Relaxed point defects in GeSn3O8 (P21/c)

Each is one defect in a periodic cell, named by the atoms that it adds and removes. Nearby atoms may have rearranged, and its site needn't be the most stable one. Unless it was free, the lattice is the bulk crystal's, which may come from another functional.

One O vacancy (Ge8O63Sn24, charge +1, atomic moments summing to 0.7 μB), loosely relaxed in r2SCAN:
95
Lattice="5.6072 -9.3682 -0.0072 -5.6072 -9.3682 0.0072 -4.2847 0 -10.3628" pbc="T T T"
Sn -7.08 -11.711 -10.347
Sn -7.024 -6.972 -10.345
O -5.821 -13.195 -9.625
O -3.166 -12.74 -9.585
O -5.812 -8.494 -9.614
O -0.12 -8.458 -9.644
O -3.123 -8.038 -9.616
O -5.828 -3.825 -9.632
O -3.163 -3.31 -9.615
O -4.354 -14.988 -8.689
O -4.318 -10.252 -8.662
O 1.325 -10.192 -8.693
O -4.332 -5.57 -8.668
O -1.533 -10.883 -8.552
O -7.137 -10.9 -8.505
O -7.14 -6.179 -8.496
O -1.546 -6.216 -8.523
Sn -5.966 -14.096 -7.763
Sn -3.239 -11.738 -7.763
Sn -5.949 -9.422 -7.759
Sn -0.349 -9.396 -7.772
Sn -3.252 -7.072 -7.782
Sn -3.235 -2.368 -7.769
Sn -3.222 -16.387 -7.723
Sn -5.941 -4.697 -7.744
O -7.68 -8.567 -7.053
O -2.06 -13.227 -7.022
O -2.058 -8.548 -7.03
O -2.07 -3.872 -7.037
O -4.88 -12.596 -6.884
O 0.723 -12.563 -6.899
O -4.89 -7.914 -6.883
O 0.732 -7.905 -6.881
O -3.412 -15.503 -5.897
O -0.485 -15.057 -5.936
O -3.415 -10.827 -5.913
O 2.189 -10.824 -5.93
O -6.085 -10.371 -5.926
O -0.48 -10.368 -5.947
O -3.426 -6.157 -5.926
O -0.481 -5.694 -5.943
Sn -2.13 -14.031 -5.17
Ge -4.936 -11.708 -5.177
Ge 0.666 -11.698 -5.181
Sn -7.75 -9.369 -5.181
Sn -2.141 -9.366 -5.18
Ge -4.946 -7.036 -5.182
Ge 0.66 -7.025 -5.175
Sn -2.152 -4.701 -5.198
O -0.862 -7.906 -4.45
O -0.862 -3.235 -4.48
O -3.796 -13.036 -4.417
O -0.862 -12.574 -4.442
O -3.802 -8.364 -4.414
O 1.815 -8.358 -4.427
O -6.478 -7.911 -4.439
O -3.803 -3.683 -4.435
O -5.015 -10.825 -3.451
O 0.606 -10.822 -3.483
O -5.01 -6.161 -3.476
O 0.608 -6.14 -3.48
O 3.382 -10.206 -3.354
O -2.226 -5.518 -3.351
O -2.223 -14.868 -3.335
O -2.223 -10.183 -3.332
Sn -1.046 -16.358 -2.596
Sn 1.666 -14.036 -2.619
Sn -1.032 -11.66 -2.583
Sn -3.919 -9.319 -2.577
Sn 1.684 -9.333 -2.6
Sn -1.031 -6.996 -2.605
Sn 1.684 -4.634 -2.597
Sn -1.068 -2.36 -2.647
O 2.857 -12.576 -1.86
O -2.748 -12.505 -1.836
O 2.888 -7.875 -1.835
O -2.728 -7.843 -1.82
O 0.05 -13.166 -1.703
O 0.052 -8.484 -1.705
O 0.047 -3.789 -1.708
O -5.548 -8.464 -1.634
O -1.162 -15.383 -0.777
O 4.389 -10.787 -0.809
O -1.124 -6.014 -0.771
O 1.504 -14.955 -0.74
O -1.153 -10.702 -0.75
O 1.52 -10.266 -0.749
O -4.081 -10.164 -0.653
O 1.535 -5.535 -0.734
Ge 5.459 -9.537 -0.101
Ge -0.022 -14.063 -0.013
Sn 2.738 -11.773 -0.014
Ge 0.009 -9.374 -0.006
Sn 2.802 -7.008 -0.012
Ge 0.005 -4.667 -0.002

One Ge vacancy (Ge7O64Sn24, charge -4), loosely relaxed in r2SCAN:
95
Lattice="5.6072 -9.3682 -0.0072 -5.6072 -9.3682 0.0072 -4.2847 0 -10.3628" pbc="T T T"
Ge -4.269 -4.694 -10.351
Sn -7.126 -7.04 -10.345
Sn -1.46 -7.044 -10.343
O -5.802 -13.136 -9.626
O -3.131 -12.713 -9.626
O -5.807 -8.511 -9.636
O -8.659 -7.974 -9.561
O -3.21 -7.993 -9.622
O -5.793 -3.819 -9.615
O -3.102 -3.404 -9.587
O -0.364 -8.394 -9.514
O -4.353 -14.895 -8.654
O -4.331 -10.248 -8.643
O -4.339 -5.582 -8.646
O -7.114 -10.943 -8.496
O -1.576 -10.916 -8.517
O 1.278 -10.29 -8.49
O -7.144 -6.143 -8.491
O -1.637 -6.094 -8.531
Sn -0.33 -9.412 -7.853
Sn -3.285 -16.469 -7.833
Sn -5.998 -14.06 -7.785
Sn -3.256 -11.756 -7.788
Sn -6.001 -9.413 -7.789
Sn -3.25 -7.082 -7.778
Sn -5.964 -4.706 -7.764
Sn -3.273 -2.358 -7.779
O -2.059 -13.204 -7.003
O -7.667 -8.546 -7.002
O -2.069 -8.549 -7.018
O -2.06 -3.815 -6.997
O -4.888 -12.601 -6.874
O -4.9 -7.917 -6.898
O 0.698 -7.891 -6.865
O 0.736 -12.644 -6.837
O -3.413 -15.517 -5.945
O -0.468 -15.046 -5.948
O -3.414 -10.851 -5.918
O 2.226 -10.878 -5.854
O -6.081 -10.374 -5.94
O -0.483 -10.371 -5.931
O -3.414 -6.148 -5.929
O -0.487 -5.661 -5.944
Sn -2.131 -14.075 -5.19
Ge -4.945 -11.713 -5.164
Ge 0.66 -11.698 -5.184
Sn -7.748 -9.368 -5.177
Sn -2.141 -9.368 -5.185
Ge -4.942 -7.038 -5.184
Ge 0.664 -7.024 -5.204
Sn -2.15 -4.662 -5.179
O -6.507 -7.86 -4.513
O -0.868 -7.885 -4.451
O -3.794 -13.075 -4.423
O -0.868 -12.588 -4.439
O -3.799 -8.365 -4.437
O 1.799 -8.363 -4.429
O -3.814 -3.691 -4.42
O -0.869 -3.219 -4.423
O -4.981 -10.844 -3.505
O 0.618 -10.82 -3.47
O -5.018 -6.092 -3.531
O 0.606 -6.136 -3.494
O -2.222 -14.922 -3.371
O -2.213 -10.188 -3.351
O 3.386 -10.189 -3.366
O -2.224 -5.532 -3.365
Sn -1.009 -16.378 -2.589
Sn 1.681 -14.03 -2.604
Sn -1.032 -11.654 -2.59
Sn 1.718 -9.323 -2.579
Sn -1.026 -6.98 -2.58
Sn 1.716 -4.677 -2.583
Sn -3.951 -9.324 -2.515
Sn -0.996 -2.268 -2.534
O 2.862 -12.593 -1.877
O -5.557 -8.443 -1.876
O -2.705 -7.821 -1.85
O 2.832 -7.793 -1.872
O -2.644 -12.644 -1.837
O 0.056 -13.154 -1.721
O 0.048 -8.488 -1.725
O 0.071 -3.842 -1.714
O -3.923 -10.348 -0.858
O -1.18 -15.333 -0.781
O 1.51 -14.918 -0.753
O 4.376 -10.763 -0.806
O -1.074 -10.742 -0.746
O 1.524 -10.225 -0.732
O -1.153 -6.023 -0.743
O 1.52 -5.6 -0.742
Ge -0.014 -14.043 -0.017
Sn -2.824 -11.692 -0.025
Sn 2.843 -11.696 -0.022
Ge 0.001 -9.368 -0.003

One Ge vacancy (Ge7O64Sn24, charge -3, atomic moments summing to 0.8 μB), loosely relaxed in r2SCAN:
95
Lattice="5.6072 -9.3682 -0.0072 -5.6072 -9.3682 0.0072 -4.2847 0 -10.3628" pbc="T T T"
Sn -1.468 -7.035 -10.351
Ge -4.268 -4.691 -10.351
Sn -7.105 -7.027 -10.346
O -5.801 -13.147 -9.624
O -3.134 -12.717 -9.619
O -5.812 -8.507 -9.629
O -8.683 -7.983 -9.581
O -3.198 -8.001 -9.622
O -5.794 -3.813 -9.619
O -3.107 -3.394 -9.588
O -0.341 -8.406 -9.536
O -4.35 -14.913 -8.661
O -4.34 -5.583 -8.65
O -4.326 -10.249 -8.648
O -7.116 -10.934 -8.499
O -1.572 -10.913 -8.524
O 1.287 -10.28 -8.516
O -7.151 -6.152 -8.497
O -1.622 -6.113 -8.532
Sn -3.276 -16.459 -7.815
Sn -5.991 -14.067 -7.781
Sn -3.254 -11.755 -7.781
Sn -5.987 -9.418 -7.78
Sn -0.331 -9.417 -7.842
Sn -3.248 -7.081 -7.777
Sn -5.962 -4.709 -7.763
Sn -3.267 -2.36 -7.776
O -2.057 -13.209 -7.007
O -2.065 -8.551 -7.023
O -7.668 -8.55 -7.014
O -2.059 -3.823 -7.002
O -4.887 -12.601 -6.876
O -4.897 -7.916 -6.896
O 0.702 -7.893 -6.873
O 0.734 -12.635 -6.846
O -3.414 -15.516 -5.939
O -0.47 -15.048 -5.949
O 2.224 -10.871 -5.861
O -3.415 -10.847 -5.917
O -6.082 -10.374 -5.934
O -0.482 -10.372 -5.934
O -3.414 -6.15 -5.928
O -0.487 -5.667 -5.945
Sn -2.131 -14.071 -5.187
Ge -4.943 -11.714 -5.166
Ge 0.661 -11.7 -5.184
Sn -7.748 -9.368 -5.177
Sn -2.141 -9.368 -5.185
Ge -4.942 -7.036 -5.184
Ge 0.661 -7.023 -5.202
Sn -2.151 -4.666 -5.181
O -6.505 -7.866 -4.507
O -0.867 -7.89 -4.451
O -3.795 -13.07 -4.423
O -0.868 -12.587 -4.44
O -3.799 -8.364 -4.434
O 1.8 -8.363 -4.434
O -3.812 -3.689 -4.42
O -0.868 -3.22 -4.428
O -4.984 -10.843 -3.495
O 0.615 -10.82 -3.473
O -5.017 -6.101 -3.522
O 0.605 -6.136 -3.493
O -2.223 -14.913 -3.366
O 3.386 -10.186 -3.353
O -2.225 -5.528 -3.361
O -2.217 -10.186 -3.346
Sn -1.016 -16.376 -2.592
Sn 1.68 -14.027 -2.605
Sn -1.034 -11.656 -2.591
Sn 1.704 -9.319 -2.588
Sn -1.028 -6.982 -2.587
Sn 1.709 -4.669 -2.587
Sn -1.006 -2.277 -2.551
Sn -3.951 -9.319 -2.526
O 2.868 -12.584 -1.871
O -5.568 -8.455 -1.852
O 2.833 -7.802 -1.869
O -2.659 -12.625 -1.836
O -2.71 -7.825 -1.843
O 0.058 -13.154 -1.718
O 0.044 -8.488 -1.72
O 0.068 -3.823 -1.707
O -1.176 -15.342 -0.78
O 4.402 -10.751 -0.785
O -3.944 -10.333 -0.833
O -1.148 -6.019 -0.75
O 1.512 -14.923 -0.749
O -1.086 -10.735 -0.746
O 1.529 -10.229 -0.738
O 1.519 -5.589 -0.744
Ge -0.014 -14.045 -0.017
Sn -2.815 -11.701 -0.016
Sn 2.824 -11.709 -0.022
Ge 0.001 -9.368 -0.003

One Sn vacancy (Ge8O64Sn23, charge -4), loosely relaxed in r2SCAN:
95
Lattice="5.6072 -9.3682 -0.0072 -5.6072 -9.3682 0.0072 -4.2847 0 -10.3628" pbc="T T T"
O -5.806 -13.171 -9.612
O -3.126 -12.774 -9.575
O -5.833 -8.498 -9.578
O -0.203 -8.509 -9.635
O -8.741 -8.045 -9.596
O -3.155 -8.014 -9.568
O -5.82 -3.771 -9.622
O -3.143 -3.341 -9.6
O -4.332 -14.958 -8.664
O -4.346 -5.548 -8.659
O -4.365 -10.25 -8.619
O 1.287 -10.254 -8.65
O -1.565 -6.201 -8.577
O -7.17 -10.906 -8.519
O -1.531 -10.92 -8.493
O -7.164 -6.198 -8.52
Sn -3.244 -16.456 -7.767
Sn -5.97 -14.12 -7.783
Sn -3.27 -11.736 -7.793
Sn -0.373 -9.408 -7.785
Sn -3.26 -7.051 -7.782
Sn -5.987 -4.696 -7.786
Sn -3.251 -2.392 -7.754
Sn -5.996 -9.421 -7.726
O -2.065 -13.204 -7.033
O -7.69 -8.563 -6.975
O -2.078 -8.537 -7.027
O 0.669 -7.865 -6.967
O -2.067 -3.891 -7.019
O -4.899 -12.603 -6.893
O 0.715 -12.606 -6.877
O -4.899 -7.901 -6.879
O -3.442 -15.425 -5.997
O -0.481 -15.05 -5.961
O -0.491 -10.367 -5.968
O -0.489 -5.705 -5.973
O 2.188 -10.866 -5.93
O -3.413 -10.828 -5.923
O -6.109 -10.38 -5.906
O -3.416 -6.161 -5.917
Sn -2.141 -14.037 -5.193
Ge -4.953 -11.699 -5.183
Sn -2.114 -9.364 -5.176
Ge -4.961 -7.029 -5.169
Ge 0.69 -7.035 -5.187
Sn -2.109 -4.724 -5.155
Ge 0.672 -11.705 -5.135
Sn 3.333 -9.354 -5.061
O -0.889 -12.606 -4.456
O 1.79 -8.255 -4.536
O -6.47 -7.891 -4.459
O -0.906 -7.852 -4.484
O -3.801 -13.039 -4.447
O -3.806 -8.376 -4.432
O -3.779 -3.754 -4.431
O -0.834 -3.262 -4.448
O -4.935 -10.866 -3.462
O 0.667 -10.862 -3.542
O -5.024 -6.155 -3.458
O 0.564 -6.056 -3.519
O -2.228 -14.866 -3.368
O -2.208 -10.182 -3.339
O 3.486 -10.193 -3.327
O -2.209 -5.579 -3.328
Sn -1.098 -16.402 -2.594
Sn -3.909 -13.989 -2.602
Sn 1.71 -14.046 -2.587
Sn -0.893 -11.577 -2.573
Sn -3.912 -9.335 -2.591
Sn -0.946 -7.063 -2.563
Sn -1.057 -2.266 -2.609
O -2.666 -12.532 -1.867
O 2.865 -7.811 -1.874
O -2.758 -7.836 -1.849
O -2.676 -3.251 -1.804
O 0.089 -13.167 -1.688
O -5.535 -8.491 -1.687
O 0.073 -3.745 -1.711
O -0.012 -8.473 -1.619
O -1.172 -5.977 -0.757
O -1.131 -15.371 -0.746
O 1.541 -14.958 -0.728
O -1.183 -10.714 -0.732
O -4.07 -10.251 -0.727
O 1.504 -5.52 -0.743
O -1.106 -1.38 -0.716
O 1.464 -10.3 -0.609
Ge 0.038 -9.363 -0.061
Sn 2.752 -7.083 -0.075
Ge 0.006 -14.075 -0.005
Sn -2.802 -11.729 -0.016
Sn 2.748 -11.65 -0.044
Sn -2.781 -7.051 0.004
Ge -0.029 -4.651 -0.024
Ge -0.009 -0.017 -0.006

One Sn vacancy (Ge8O64Sn23, charge -3, atomic moments summing to 0.8 μB), loosely relaxed in r2SCAN:
95
Lattice="5.6072 -9.3682 -0.0072 -5.6072 -9.3682 0.0072 -4.2847 0 -10.3628" pbc="T T T"
Sn -7.068 -7.045 -10.358
O -5.804 -13.171 -9.618
O -3.127 -12.757 -9.587
O -5.83 -8.495 -9.58
O -0.203 -8.506 -9.637
O -8.74 -8.043 -9.595
O -3.151 -8.018 -9.579
O -5.817 -3.78 -9.622
O -3.138 -3.344 -9.603
O -4.332 -14.953 -8.663
O 1.285 -10.251 -8.652
O -4.344 -5.553 -8.661
O -4.361 -10.248 -8.622
O -1.565 -6.202 -8.571
O -7.168 -10.903 -8.521
O -1.535 -10.915 -8.501
O -7.165 -6.199 -8.517
Sn -3.246 -16.454 -7.768
Sn -5.974 -14.112 -7.785
Sn -3.268 -11.738 -7.789
Sn -0.373 -9.408 -7.785
Sn -3.261 -7.053 -7.78
Sn -5.985 -4.701 -7.781
Sn -3.251 -2.389 -7.761
Sn -5.997 -9.419 -7.726
O -2.068 -13.211 -7.03
O -7.694 -8.562 -6.97
O -2.077 -8.538 -7.029
O -2.069 -3.885 -7.02
O -4.9 -12.6 -6.893
O 0.715 -12.603 -6.882
O -4.901 -7.903 -6.878
O 0.676 -7.875 -6.947
O -3.437 -15.449 -5.975
O -0.484 -15.051 -5.955
O -0.494 -10.368 -5.965
O -0.492 -5.698 -5.972
O 2.187 -10.859 -5.93
O -3.418 -10.829 -5.923
O -6.111 -10.378 -5.905
O -3.418 -6.159 -5.916
Sn -2.14 -14.037 -5.186
Ge -4.955 -11.7 -5.183
Ge 0.668 -11.709 -5.151
Sn -2.124 -9.365 -5.18
Ge -4.961 -7.029 -5.171
Ge 0.672 -7.02 -5.191
Sn -2.118 -4.716 -5.158
Sn 3.353 -9.367 -5.07
O 1.789 -8.256 -4.506
O -6.478 -7.896 -4.455
O -0.897 -7.861 -4.479
O -3.803 -13.04 -4.447
O -0.884 -12.602 -4.449
O -3.808 -8.375 -4.429
O -3.788 -3.743 -4.428
O -0.844 -3.253 -4.447
O 0.672 -10.841 -3.552
O -4.947 -10.86 -3.463
O -5.023 -6.156 -3.46
O 0.573 -6.063 -3.516
O -2.234 -14.878 -3.361
O -2.204 -10.181 -3.341
O 3.46 -10.187 -3.313
O -2.21 -5.573 -3.331
Sn -1.087 -16.399 -2.594
Sn -3.909 -13.98 -2.603
Sn 1.709 -14.046 -2.588
Sn -0.899 -11.581 -2.579
Sn -3.91 -9.335 -2.591
Sn -0.949 -7.048 -2.566
Sn -1.056 -2.27 -2.606
O -2.664 -12.526 -1.867
O 2.867 -7.855 -1.869
O -2.739 -7.845 -1.845
O -2.682 -3.243 -1.809
O 0.087 -13.165 -1.694
O -5.536 -8.488 -1.688
O 0.072 -3.751 -1.71
O -0.002 -8.491 -1.632
O -1.137 -15.376 -0.752
O -1.162 -5.988 -0.757
O 1.512 -5.53 -0.75
O 1.537 -14.957 -0.73
O -1.17 -10.706 -0.735
O -4.068 -10.249 -0.728
O -1.107 -1.373 -0.721
O 1.456 -10.306 -0.627
Sn 2.764 -7.073 -0.066
Ge 0.005 -14.072 -0.007
Sn -2.8 -11.726 -0.018
Sn 2.768 -11.663 -0.04
Ge 0.026 -9.359 -0.04
Ge -0.021 -4.657 -0.022
Ge -0.004 -0.014 -0.004

One interstitial O atom (Ge8O65Sn24, charge -2), loosely relaxed in r2SCAN:
97
Lattice="5.6072 -9.3682 -0.0072 -5.6072 -9.3682 0.0072 -4.2847 0 -10.3628" pbc="T T T"
Sn -1.445 -11.712 -10.364
Ge -4.252 -9.348 -10.35
Sn -1.493 -7.04 -10.351
Sn -7.073 -11.706 -10.335
Sn -7.033 -6.981 -10.345
Ge -4.272 -0.006 -10.331
O -5.76 -13.139 -9.624
O -3.107 -12.706 -9.622
O -5.802 -8.498 -9.646
O -0.179 -8.475 -9.613
O -3.086 -8.066 -9.566
O -8.707 -8.022 -9.603
O -5.742 -3.776 -9.598
O -3.089 -3.439 -9.615
O -4.594 -5.932 -9.035
O -4.324 -14.938 -8.687
O -4.348 -10.293 -8.667
O 1.279 -10.279 -8.671
O -1.569 -10.836 -8.551
O -1.569 -6.101 -8.565
O -7.239 -10.826 -8.547
O -7.155 -6.156 -8.502
Sn -3.225 -16.413 -7.785
Sn -5.916 -14.059 -7.764
Sn -3.19 -11.76 -7.761
Sn -5.972 -9.413 -7.784
Sn -0.35 -9.414 -7.751
Sn -3.295 -2.55 -7.756
Sn -3.279 -6.882 -7.736
Sn -5.765 -4.744 -7.712
O -3.685 -4.759 -7.167
O -2.005 -13.278 -7.06
O -2.071 -8.491 -7.077
O 0.422 -12.24 -6.962
O -7.652 -8.519 -7.004
O -4.747 -12.654 -6.85
O -4.909 -7.882 -6.9
O 0.736 -7.89 -6.911
O -1.676 -3.48 -6.906
O -0.528 -5.697 -5.986
O -3.428 -15.496 -5.929
O -0.435 -15.059 -5.882
O -3.4 -10.828 -5.917
O 2.18 -10.843 -5.928
O -6.062 -10.357 -5.934
O -0.508 -10.211 -5.857
O -3.238 -6.537 -5.633
Sn -2.306 -4.68 -5.358
Sn -2.127 -14.042 -5.21
Ge -4.955 -11.73 -5.182
Ge 0.595 -11.625 -5.202
Sn -2.227 -9.27 -5.213
Ge 0.642 -7.003 -5.215
Sn -2.158 -0.024 -5.199
Ge -4.958 -7.095 -5.143
O -0.914 -12.532 -4.454
O -0.88 -7.884 -4.456
O -3.893 -3.668 -4.467
O -3.777 -13.044 -4.418
O -3.948 -8.518 -4.385
O 1.79 -8.359 -4.448
O -6.525 -7.903 -4.424
O -0.871 -3.241 -4.448
O -4.991 -10.864 -3.454
O 0.605 -10.811 -3.467
O 0.608 -6.132 -3.514
O -2.201 -14.876 -3.356
O -2.21 -10.158 -3.35
O 3.369 -10.192 -3.351
O -4.987 -6.184 -3.437
O -2.221 -5.425 -3.426
Sn -1.079 -6.95 -2.658
Sn -1.026 -16.361 -2.569
Sn -3.907 -14.013 -2.611
Sn 1.698 -14.013 -2.626
Sn -1.044 -11.646 -2.592
Sn 1.668 -9.299 -2.605
Sn -1.042 -2.325 -2.622
Sn -3.914 -9.371 -2.545
O -2.721 -12.535 -1.823
O 2.877 -12.539 -1.846
O 2.889 -7.86 -1.838
O -2.747 -7.841 -1.844
O 0.054 -13.16 -1.729
O -5.554 -8.494 -1.671
O 0.05 -8.427 -1.699
O 0.084 -3.774 -1.713
O -1.266 -5.904 -0.936
O -1.164 -15.374 -0.755
O 1.52 -14.926 -0.756
O -1.141 -10.687 -0.765
O 4.462 -10.702 -0.785
O 1.531 -10.243 -0.759
O 1.504 -5.614 -0.807
O -4.088 -10.274 -0.716
Ge -0.021 -4.724 -0.064
Ge 0.02 -14.04 -0.018

One interstitial O atom (Ge8O65Sn24, charge -1, atomic moments summing to 0.9 μB), loosely relaxed in r2SCAN:
97
Lattice="5.6072 -9.3682 -0.0072 -5.6072 -9.3682 0.0072 -4.2847 0 -10.3628" pbc="T T T"
Sn -1.46 -11.707 -10.358
Sn -1.49 -7.028 -10.359
Ge -4.276 -18.727 -10.34
Sn -7.08 -11.699 -10.342
Ge -4.257 -9.359 -10.348
O -5.788 -13.152 -9.621
O -3.121 -12.706 -9.611
O -5.801 -8.489 -9.636
O -0.183 -8.469 -9.615
O -3.065 -8.095 -9.567
O -8.719 -8.015 -9.603
O -5.761 -3.79 -9.607
O -3.118 -3.395 -9.628
O -4.582 -5.997 -9.149
O -4.335 -14.927 -8.666
O -4.349 -10.274 -8.659
O 1.275 -10.252 -8.664
O -7.207 -10.868 -8.516
O -1.561 -10.859 -8.529
O -7.17 -6.165 -8.515
O -1.568 -6.14 -8.547
Sn -3.244 -16.416 -7.782
Sn -5.955 -14.066 -7.764
Sn -3.229 -11.752 -7.767
Sn -5.974 -9.404 -7.774
Sn -0.364 -9.399 -7.757
Sn -3.274 -6.969 -7.753
Sn -3.307 -2.465 -7.777
Sn -5.899 -4.735 -7.747
O -3.88 -4.939 -7.562
O -2.05 -13.253 -7.041
O -7.655 -8.516 -7.013
O -2.074 -8.506 -7.046
O -4.844 -12.6 -6.873
O 0.513 -12.337 -6.911
O -4.901 -7.875 -6.884
O 0.728 -7.89 -6.898
O -1.894 -3.668 -6.919
O -0.472 -5.677 -5.957
O -3.403 -15.51 -5.918
O -0.446 -15.042 -5.894
O -3.403 -10.83 -5.916
O 2.194 -10.821 -5.923
O -6.068 -10.352 -5.929
O -0.491 -10.25 -5.878
O -3.26 -6.367 -5.697
Sn -2.117 -14.041 -5.191
Ge -4.941 -11.705 -5.179
Ge 0.634 -11.639 -5.186
Sn -7.752 -9.367 -5.185
Sn -2.186 -9.307 -5.194
Ge 0.67 -7.01 -5.196
Sn -2.153 -4.687 -5.196
Ge -4.936 -7.043 -5.145
O -0.871 -7.878 -4.457
O -3.84 -3.687 -4.47
O -3.782 -13.042 -4.433
O -0.885 -12.542 -4.443
O -3.879 -8.447 -4.396
O 1.802 -8.358 -4.432
O -6.493 -7.89 -4.428
O -0.851 -3.218 -4.433
O -4.985 -10.84 -3.461
O 0.622 -10.817 -3.461
O 0.614 -6.131 -3.501
O -4.983 -6.16 -3.437
O -2.198 -14.868 -3.344
O -2.205 -10.164 -3.341
O 3.389 -10.179 -3.349
O -2.207 -5.457 -3.343
Sn -1.021 -16.355 -2.573
Sn -3.901 -14.003 -2.616
Sn 1.693 -13.998 -2.609
Sn -1.033 -11.648 -2.586
Sn -3.912 -9.35 -2.558
Sn 1.689 -9.31 -2.593
Sn -1.047 -6.986 -2.631
Sn -1.031 -2.289 -2.599
O -2.724 -12.521 -1.831
O 2.883 -12.524 -1.845
O -2.733 -7.856 -1.84
O 2.892 -7.854 -1.839
O 0.053 -13.155 -1.712
O -5.555 -8.49 -1.681
O 0.066 -8.445 -1.689
O 0.08 -3.765 -1.73
O -1.257 -5.92 -0.924
O -1.154 -15.378 -0.751
O -1.141 -10.689 -0.755
O 4.464 -10.699 -0.764
O 1.529 -10.254 -0.753
O 1.521 -5.584 -0.805
O 1.52 -14.918 -0.746
O -4.084 -10.253 -0.715
Ge -0.013 -4.691 -0.088
Ge 0.01 -14.043 -0.006
Sn -2.77 -6.992 0.001

One interstitial Ge atom (Ge9O64Sn24, charge +4), loosely relaxed in r2SCAN:
97
Lattice="5.6072 -9.3682 -0.0072 -5.6072 -9.3682 0.0072 -4.2847 0 -10.3628" pbc="T T T"
Ge -4.274 -9.379 -10.354
Ge -4.185 -14.039 -10.316
Sn -6.833 -11.755 -10.31
Sn -6.955 -7.023 -10.319
Ge -4.089 -1.722 -10.264
O -5.775 -13.325 -9.621
O -5.825 -8.564 -9.614
O -0.287 -8.429 -9.611
O -3.223 -8.017 -9.571
O -5.733 -3.702 -9.627
O -3.183 -3.19 -9.639
O -3.127 -12.744 -9.546
O -8.646 -7.993 -9.518
O -4.291 -15.066 -8.688
O -4.314 -10.3 -8.675
O -4.297 -5.539 -8.678
O -1.519 -10.873 -8.561
O 1.314 -10.403 -8.622
O -1.566 -6.193 -8.561
O -7.088 -10.945 -8.495
O -7.081 -6.153 -8.51
Sn -5.887 -14.19 -7.726
Sn -3.202 -11.721 -7.722
Sn -5.904 -9.44 -7.733
Sn -0.317 -9.429 -7.743
Sn -3.219 -7.065 -7.733
Sn -5.901 -4.68 -7.728
Sn -3.1 -16.375 -7.631
Sn -3.088 -2.395 -7.568
O -2.013 -13.206 -7.017
O -7.638 -8.6 -7.037
O -2.018 -8.551 -7.019
O -2.006 -3.96 -7.029
O -4.845 -12.638 -6.886
O -4.863 -7.922 -6.881
O 0.811 -7.939 -6.898
O 0.81 -12.609 -6.843
O -3.413 -15.475 -5.854
O -0.492 -15.075 -5.946
O -3.436 -10.802 -5.912
O -6.114 -10.432 -5.933
O -0.47 -10.414 -5.937
O -3.423 -6.156 -5.913
O -0.485 -5.775 -5.938
O 2.207 -10.822 -5.836
Sn -2.12 -14.016 -5.175
Ge -4.935 -11.715 -5.186
Sn -7.739 -9.376 -5.17
Sn -2.13 -9.382 -5.175
Ge -4.929 -7.039 -5.193
Ge 0.675 -7.049 -5.162
Sn -2.134 -4.758 -5.169
Ge 0.676 -11.733 -5.149
O -6.472 -7.932 -4.516
O -0.841 -3.3 -4.486
O -3.77 -12.992 -4.414
O -0.825 -12.623 -4.429
O -3.789 -8.364 -4.401
O 1.851 -8.327 -4.408
O -0.824 -7.962 -4.436
O -3.756 -3.69 -4.398
O 0.61 -10.85 -3.461
O -5.067 -10.84 -3.451
O -5.062 -6.161 -3.5
O 0.577 -6.116 -3.46
O -2.255 -14.805 -3.307
O -2.23 -10.227 -3.333
O 3.374 -10.161 -3.322
O -2.243 -5.561 -3.325
Sn -1.166 -16.364 -2.778
Sn -1.168 -2.383 -2.724
Sn 1.645 -14.085 -2.616
Sn -1.031 -11.712 -2.611
Sn -3.927 -9.369 -2.596
Sn 1.643 -9.323 -2.614
Sn -1.06 -7.048 -2.625
Sn 1.622 -4.563 -2.624
O -2.694 -12.568 -1.788
O 2.824 -12.61 -1.838
O -5.578 -8.404 -1.764
O -2.74 -7.908 -1.781
O 2.85 -7.835 -1.84
O 0.029 -13.248 -1.664
O 0.058 -8.458 -1.671
O 0.053 -3.646 -1.613
O 4.368 -10.754 -0.837
O -1.04 -10.74 -0.781
O -1.137 -6.015 -0.804
O -1.03 -15.633 -0.679
O 1.52 -15.025 -0.718
O -4.006 -10.374 -0.722
O 1.559 -10.198 -0.732
O 1.511 -5.46 -0.745
Ge -0.198 -17.18 -0.108
Sn 2.687 -11.739 -0.031
Sn 2.581 -7.008 -0.033
Ge -0.061 -4.757 -0.019
